Relaxed structures from a DFT study of aniline adsorbed on bare Ti(0001)

They can include metastable forms and reference structures, such as a clean host or a free molecule. Learned potentials proposed many of the starting structures, and made any amorphous part.

A slab (C6H7NTi64, net moment 6.9 μB), relaxed in r2SCAN+rVV10 with the first 32 atoms held:
78
Lattice="11.7103 0 0 -5.8552 10.1414 0 0 0 28" pbc="T T F"
Ti 0 1.69 5
Ti 2.928 1.69 5
Ti 5.855 1.69 5
Ti 8.783 1.69 5
Ti -1.464 4.226 5
Ti 1.464 4.226 5
Ti 4.391 4.226 5
Ti 7.319 4.226 5
Ti -2.928 6.761 5
Ti 0 6.761 5
Ti 2.928 6.761 5
Ti 5.855 6.761 5
Ti -4.391 9.296 5
Ti -1.464 9.296 5
Ti 1.464 9.296 5
Ti 4.391 9.296 5
Ti 1.464 0.845 7.313
Ti 4.391 0.845 7.313
Ti 7.319 0.845 7.313
Ti 10.246 0.845 7.313
Ti 0 3.381 7.313
Ti 2.928 3.381 7.313
Ti 5.855 3.381 7.313
Ti 8.783 3.381 7.313
Ti -1.464 5.916 7.313
Ti 1.464 5.916 7.313
Ti 4.391 5.916 7.313
Ti 7.319 5.916 7.313
Ti -2.928 8.451 7.313
Ti 0 8.451 7.313
Ti 2.928 8.451 7.313
Ti 5.855 8.451 7.313
Ti 0.1 1.748 9.686
Ti 8.662 1.733 9.7
Ti 4.398 4.215 9.728
Ti -2.943 6.752 9.728
Ti 0.018 6.768 9.735
Ti 4.413 9.187 9.666
Ti -1.461 9.287 9.731
Ti 2.919 1.647 9.77
Ti 5.854 1.626 9.787
Ti -1.475 4.107 9.79
Ti 1.405 4.267 9.783
Ti 7.358 4.257 9.781
Ti 2.889 6.754 9.761
Ti 5.9 6.783 9.796
Ti -4.456 9.346 9.794
Ti 1.545 9.344 9.802
Ti 10.236 0.844 11.712
Ti 2.927 3.396 11.899
Ti 5.852 3.371 11.907
Ti -1.459 5.899 11.872
Ti 4.391 5.895 11.91
Ti -2.929 8.443 11.893
Ti 0.011 8.473 11.918
Ti 4.353 0.808 11.95
Ti 7.359 5.928 11.988
Ti 1.44 5.953 11.977
Ti 3.083 8.489 11.993
Ti 1.355 0.893 12.056
Ti 7.395 0.855 12.143
Ti -0.01 3.267 12.054
Ti 8.776 3.262 12.066
Ti 5.784 8.516 12.06
C 8.965 0.122 13.535
C 11.502 0.088 13.533
C 10.256 2.314 13.514
C -0.132 1.594 13.714
C 8.935 1.622 13.736
C 4.358 9.435 13.735
H -1.444 3.288 14.036
N 1.83 9.775 14.041
H 1.775 8.754 14.122
H -5.238 9.742 14.079
H 0.381 1.889 14.633
H 8.467 1.88 14.697
H 4.341 8.866 14.671
H 7.462 0.029 14.958

A slab (C6H7NTi64, net moment 6.5 μB), relaxed in r2SCAN+rVV10 with the first 32 atoms held:
78
Lattice="11.7103 0 0 -5.8552 10.1414 0 0 0 28" pbc="T T F"
Ti 0 1.69 5
Ti 2.928 1.69 5
Ti 5.855 1.69 5
Ti 8.783 1.69 5
Ti -1.464 4.226 5
Ti 1.464 4.226 5
Ti 4.391 4.226 5
Ti 7.319 4.226 5
Ti -2.928 6.761 5
Ti 0 6.761 5
Ti 2.928 6.761 5
Ti 5.855 6.761 5
Ti -4.391 9.296 5
Ti -1.464 9.296 5
Ti 1.464 9.296 5
Ti 4.391 9.296 5
Ti 1.464 0.845 7.313
Ti 4.391 0.845 7.313
Ti 7.319 0.845 7.313
Ti 10.246 0.845 7.313
Ti 0 3.381 7.313
Ti 2.928 3.381 7.313
Ti 5.855 3.381 7.313
Ti 8.783 3.381 7.313
Ti -1.464 5.916 7.313
Ti 1.464 5.916 7.313
Ti 4.391 5.916 7.313
Ti 7.319 5.916 7.313
Ti -2.928 8.451 7.313
Ti 0 8.451 7.313
Ti 2.928 8.451 7.313
Ti 5.855 8.451 7.313
Ti 1.565 4.31 9.62
Ti 0.062 1.568 9.73
Ti 5.871 1.697 9.731
Ti -1.622 4.298 9.655
Ti -1.43 9.237 9.745
Ti 2.839 1.716 9.752
Ti 8.898 1.732 9.767
Ti 4.365 4.143 9.786
Ti 7.279 4.175 9.805
Ti 0.012 6.653 9.813
Ti 5.87 6.735 9.751
Ti -2.944 6.811 9.792
Ti 2.928 6.807 9.764
Ti 1.471 9.271 9.754
Ti 4.35 9.327 9.75
Ti -4.301 9.374 9.823
Ti -0.079 3.471 11.636
Ti 4.347 0.832 11.851
Ti 7.356 0.839 11.89
Ti 4.383 5.877 11.914
Ti 5.865 8.463 11.878
Ti 10.345 0.913 12.021
Ti 2.732 3.307 11.997
Ti 5.81 3.335 11.994
Ti 8.813 3.345 12.011
Ti 1.571 5.821 12.014
Ti -1.466 5.866 12.011
Ti 7.338 5.888 11.973
Ti 0.036 8.386 11.965
Ti -2.897 8.493 12.011
Ti 2.949 8.468 11.976
Ti 1.399 0.858 12.423
C -1.153 2.732 13.563
C 1.085 4.004 13.566
C -0.443 4.084 13.585
C -0.406 1.522 14.019
C 1.743 2.747 14.032
H 9.581 2.845 14.073
H 1.477 4.904 14.078
H -0.83 4.772 14.342
C 0.954 1.633 14.419
H 10.716 0.731 14.497
H 2.72 2.848 14.512
N 1.639 0.417 14.663
H 2.551 0.51 15.087
H -4.765 9.832 15.1

A slab (C6H7NTi64, net moment 9.9 μB), relaxed in rev-vdW-DF2 with the first 32 atoms held:
78
Lattice="11.6682 0 0 -5.8341 10.1049 0 0 0 27.8992" pbc="T T F"
Ti 0 1.684 4.982
Ti 2.917 1.684 4.982
Ti 5.834 1.684 4.982
Ti 8.751 1.684 4.982
Ti -1.459 4.211 4.982
Ti 1.459 4.211 4.982
Ti 4.375 4.211 4.982
Ti 7.293 4.211 4.982
Ti -2.917 6.737 4.982
Ti 0 6.737 4.982
Ti 2.917 6.737 4.982
Ti 5.834 6.737 4.982
Ti -4.375 9.262 4.982
Ti -1.459 9.262 4.982
Ti 1.459 9.262 4.982
Ti 4.375 9.262 4.982
Ti 1.459 0.842 7.287
Ti 4.375 0.842 7.287
Ti 7.293 0.842 7.287
Ti 10.209 0.842 7.287
Ti 0 3.369 7.287
Ti 2.918 3.369 7.287
Ti 5.834 3.369 7.287
Ti 8.751 3.369 7.287
Ti -1.459 5.895 7.287
Ti 1.459 5.895 7.287
Ti 4.375 5.895 7.287
Ti 7.293 5.895 7.287
Ti -2.917 8.421 7.287
Ti 0 8.421 7.287
Ti 2.918 8.421 7.287
Ti 5.834 8.421 7.287
Ti 0.112 1.757 9.61
Ti 8.608 1.754 9.61
Ti 4.365 4.196 9.624
Ti 0.02 6.742 9.646
Ti 4.389 9.13 9.595
Ti 2.91 1.622 9.663
Ti 5.803 1.623 9.709
Ti -1.476 4.103 9.711
Ti 1.392 4.258 9.691
Ti 7.321 4.275 9.694
Ti -2.951 6.732 9.652
Ti 2.854 6.717 9.665
Ti 5.883 6.749 9.712
Ti -4.453 9.309 9.712
Ti -1.454 9.272 9.666
Ti 1.531 9.316 9.718
Ti 10.182 0.836 11.602
Ti 2.915 3.358 11.774
Ti 5.833 3.382 11.788
Ti -1.446 5.923 11.775
Ti 4.373 5.864 11.786
Ti -2.891 8.418 11.803
Ti 0.007 8.41 11.814
Ti 4.309 0.837 11.857
Ti 1.44 5.911 11.868
Ti 7.335 5.916 11.895
Ti 3.065 8.417 11.902
Ti 7.361 0.847 12.019
Ti 1.363 0.896 11.967
Ti -0.012 3.269 11.962
Ti 8.717 3.274 11.973
Ti 5.768 8.467 11.976
C 8.914 0.126 13.449
C 11.436 0.096 13.4
C 10.208 2.303 13.395
C -0.138 1.593 13.619
C 8.885 1.626 13.641
C 4.33 9.397 13.642
H -5.178 9.677 13.849
H -1.447 3.328 13.853
N 1.787 9.73 13.913
H 1.736 8.694 13.992
H 0.38 1.885 14.548
H 8.4 1.911 14.596
H 4.328 8.821 14.584
H 7.344 0.026 14.824

A slab (C6H7NTi64, net moment 3.1 μB), relaxed in vdW-DF2 with the first 32 atoms held:
78
Lattice="11.8977 0 0 -5.9488 10.3037 0 0 0 28.448" pbc="T T F"
Ti 0 1.717 5.08
Ti 2.975 1.717 5.08
Ti 5.949 1.717 5.08
Ti 8.924 1.717 5.08
Ti -1.487 4.294 5.08
Ti 1.487 4.294 5.08
Ti 4.461 4.294 5.08
Ti 7.436 4.294 5.08
Ti -2.975 6.869 5.08
Ti 0 6.869 5.08
Ti 2.975 6.869 5.08
Ti 5.949 6.869 5.08
Ti -4.461 9.445 5.08
Ti -1.487 9.445 5.08
Ti 1.487 9.445 5.08
Ti 4.461 9.445 5.08
Ti 1.487 0.859 7.43
Ti 4.461 0.859 7.43
Ti 7.436 0.859 7.43
Ti 10.41 0.859 7.43
Ti 0 3.435 7.43
Ti 2.975 3.435 7.43
Ti 5.949 3.435 7.43
Ti 8.924 3.435 7.43
Ti -1.487 6.011 7.43
Ti 1.487 6.011 7.43
Ti 4.461 6.011 7.43
Ti 7.436 6.011 7.43
Ti -2.975 8.586 7.43
Ti 0 8.586 7.43
Ti 2.975 8.586 7.43
Ti 5.949 8.586 7.43
Ti -1.466 4.32 9.85
Ti 4.479 4.271 9.815
Ti 7.458 4.353 9.841
Ti 2.973 6.802 9.799
Ti -1.532 9.444 9.836
Ti 4.502 9.414 9.816
Ti -0.079 1.738 9.893
Ti 2.913 1.748 9.89
Ti 5.953 1.676 9.876
Ti 8.813 1.747 9.89
Ti 1.5 4.286 9.866
Ti -2.96 6.908 9.855
Ti 0.07 6.871 9.859
Ti 5.965 6.91 9.887
Ti -4.458 9.467 9.88
Ti 1.52 9.549 9.935
Ti 4.418 0.845 12.047
Ti 6.004 3.426 12.007
Ti 4.489 5.986 12.037
Ti -1.47 6.058 12.044
Ti 3.012 8.484 11.972
Ti -0.043 8.61 12.027
Ti 10.184 0.708 12.124
Ti 1.326 0.912 12.149
Ti 0.025 3.427 12.12
Ti 8.992 3.428 12.101
Ti 3.061 3.486 12.084
Ti 1.523 6.009 12.081
Ti 7.478 6.027 12.075
Ti -2.986 8.603 12.083
Ti 5.939 8.652 12.122
Ti 7.279 0.853 12.412
C 11.675 0.33 13.921
C 0.058 1.836 13.928
C -1.169 2.741 13.951
C 9.409 2.11 14.121
C 4.386 10.122 14.297
C 9.249 0.718 14.385
H 8.585 2.757 14.433
H -5.364 10.041 14.364
N 7.869 0.294 14.609
H -1.028 3.634 14.564
H 0.785 2.12 14.693
H 4.291 9.115 14.691
H 1.838 9.6 14.803
H 7.424 0.812 15.368
